Relaxed crystal structures

RbInAl2Te4 (I422), relaxed in r2SCAN+rVV10:
{"group": "I422", "cell": {"a": 8.568, "c": 6.927}, "sites": [["In", "2a", 0, 0, 0], ["Rb", "2b", 0, 0, 0.5], ["Al", "4c", 0, 0.5, 0], ["Te", "8j", 0.1655, 0.6655, 0.25]]}

NaIn2AlTe4 (I222), relaxed in r2SCAN+rVV10:
{"group": "I222", "cell": {"a": 8.201, "b": 8.443, "c": 7.029}, "sites": [["In", "2a", 0, 0, 0], ["Na", "2c", 0, 0, 0.5], ["Al", "2d", 0, 0.5, 0], ["In", "2b", 0.5, 0, 0], ["Te", "8k", 0.1815, 0.6743, 0.2314]]}

LiTlAl2Te4 (I422), relaxed in r2SCAN+rVV10:
{"group": "I422", "cell": {"a": 8.301, "c": 6.785}, "sites": [["Tl", "2a", 0, 0, 0], ["Li", "2b", 0, 0, 0.5], ["Al", "4c", 0, 0.5, 0], ["Te", "8j", 0.1724, 0.6724, 0.25]]}

RbTlAl2Te4 (I422), relaxed in r2SCAN+rVV10:
{"group": "I422", "cell": {"a": 8.613, "c": 6.928}, "sites": [["Tl", "2a", 0, 0, 0], ["Rb", "2b", 0, 0, 0.5], ["Al", "4c", 0, 0.5, 0], ["Te", "8j", 0.1645, 0.6645, 0.25]]}
